Relaxed crystal structures

U3P2Se (C2/m), relaxed in r2SCAN:
{"group": "C2/m", "cell": {"a": 13.464, "b": 3.954, "c": 5.773, "beta": 111.51}, "sites": [["U", "2a", 0, 0, 0], ["U", "4i", 0.3257, 0, 0.3278], ["P", "4i", 0.3361, 0, 0.8357], ["Se", "2c", 0, 0, 0.5]]}

U3P3S (R3c), relaxed in PBE:
{"group": "R3c", "cell": {"a": 11.626, "c": 7.064}, "sites": [["U", "18b", 0.8332, 0.0421, 0.4167], ["P", "18b", 0.8876, 0.2732, 0.6144], ["S", "6a", 0, 0, 0.1562]]}

U3P3S (C2), relaxed in r2SCAN:
{"group": "C2", "cell": {"a": 11.834, "b": 8.35, "c": 8.337, "beta": 135.07}, "sites": [["U", "4c", 0.3767, 0.25, 0.627], ["U", "4c", 0.2528, -0.0009, 0.1262], ["U", "2a", 0, 0.3796, 0], ["U", "2b", 0, 0.1241, 0.5], ["S", "4c", 0.0762, 0.0779, 0.2487], ["P", "4c", 0.0782, 0.4225, 0.4077], ["P", "4c", 0.3304, 0.3311, 0.2497], ["P", "4c", 0.8315, 0.6698, 0.9121]]}

UNiP (P63/mmc), relaxed in r2SCAN:
{"group": "P6_3/mmc", "cell": {"a": 3.898, "c": 7.825}, "sites": [["U", "2a", 0, 0, 0], ["Ni", "2c", "1/3", "2/3", 0.25], ["P", "2d", "1/3", "2/3", 0.75]]}

U3P2S2 (I-4), relaxed in r2SCAN:
{"group": "I-4", "cell": {"a": 8.39, "c": 8.414}, "sites": [["U", "2a", 0, 0, 0], ["U", "2d", 0, 0.5, 0.75], ["U", "8g", 0.3734, 0.7535, 0.8754], ["S", "8g", 0.0761, 0.8289, 0.7042], ["P", "8g", 0.9194, 0.3298, 0.046]]}

U3P3S (Cc), relaxed in r2SCAN:
{"group": "Cc", "cell": {"a": 8.388, "b": 11.784, "c": 7.24, "beta": 125.4}, "sites": [["U", "4a", 0.9375, 0.8124, 0.375], ["U", "4a", 0.3111, 0.0619, 0.6161], ["U", "4a", 0.7505, 0.124, 0.2463], ["P", "4a", 0.0008, 0.0014, 0.155], ["P", "4a", 0.5926, 0.7484, 0.3378], ["P", "4a", 0.5785, 0.9215, -0.0049], ["S", "4a", 0.8287, 0.3269, 0.4988]]}

UPSe (P4/nmm), relaxed in r2SCAN:
{"group": "P4/nmm", "origin": 2, "cell": {"a": 3.898, "c": 8.596}, "sites": [["U", "2c", 0.25, 0.25, 0.2552], ["Se", "2c", 0.25, 0.25, 0.6297], ["P", "2a", 0.75, 0.25, 0]]}

UOS (P4/nmm), relaxed in r2SCAN:
{"group": "P4/nmm", "origin": 2, "cell": {"a": 3.867, "c": 6.689}, "sites": [["U", "2c", 0.25, 0.25, 0.1967], ["O", "2a", 0.75, 0.25, 0], ["S", "2c", 0.25, 0.25, 0.6354]]}

U3P3S (P21/m), relaxed in r2SCAN:
{"group": "P2_1/m", "cell": {"a": 4.042, "b": 3.893, "c": 19.503, "beta": 92.38}, "sites": [["U", "2e", 0.2242, 0.25, 0.2183], ["U", "2e", 0.2584, 0.25, 0.9267], ["U", "2e", 0.2667, 0.25, 0.613], ["P", "2e", 0.2418, 0.25, 0.073], ["P", "2e", 0.2761, 0.25, 0.7767], ["P", "2e", 0.7333, 0.25, 0.5004], ["S", "2e", 0.2243, 0.25, 0.3559]]}

U3P3S (R-3), relaxed in r2SCAN:
{"group": "R-3", "cell": {"a": 11.843, "c": 7.212}, "sites": [["U", "18f", 0.0324, 0.2014, 0.257], ["P", "18f", 0.0376, 0.4419, 0.3027], ["S", "3a", 0, 0, 0], ["S", "3b", 0, 0, 0.5]]}
